Relaxed structures from a DFT study of a free-standing (-101) film of 6 cation layers cut from monoclinic (P21/c) HfO2; bare

They can include metastable forms, forms that only their symmetry keeps from distorting, and reference structures, such as a clean host or a free molecule. Many lattices were held, and may come from another functional. Learned potentials proposed many of the starting structures, and made any amorphous part.

A film (12 Hf and 24 O atoms), relaxed in r2SCAN+rVV10:
36
Lattice="5.1829 0 0 0 6.6928 0 0 0 25.1" pbc="T T F"
O 2.69 4.518 6.999
O 1.326 0.908 7.594
O 3.791 1.209 7.892
Hf 2.413 2.775 7.933
Hf 2.62 6.177 8.078
O 0.535 3.048 8.64
Hf 0.11 1.021 9.342
O 1.176 5.755 9.471
O 3.069 3.571 9.581
O 3.904 6.087 9.719
Hf 4.988 4.237 10.097
O 1.958 1.211 10.41
O 4.672 2.183 10.884
Hf 2.376 6.012 11.386
O 1.318 4.132 11.514
Hf 2.798 2.587 11.679
O 3.86 4.571 11.859
O 0.679 6.316 12.491
O 3.271 0.617 12.61
O 1.27 2.362 13.242
Hf 0.207 4.346 13.422
O 3.909 2.802 13.587
Hf 4.967 0.922 13.714
O 2.081 4.75 14.218
O 4.55 5.724 14.691
Hf 2.397 2.698 15.005
O 1.313 0.847 15.382
O 0.476 3.362 15.518
O 3.768 1.179 15.63
Hf 2.703 5.913 15.759
O 3.127 3.886 16.462
Hf 0.029 0.758 17.022
Hf 5.005 4.16 17.167
O 1.2 5.726 17.208
O 3.918 6.027 17.507
O 0.101 2.416 18.101
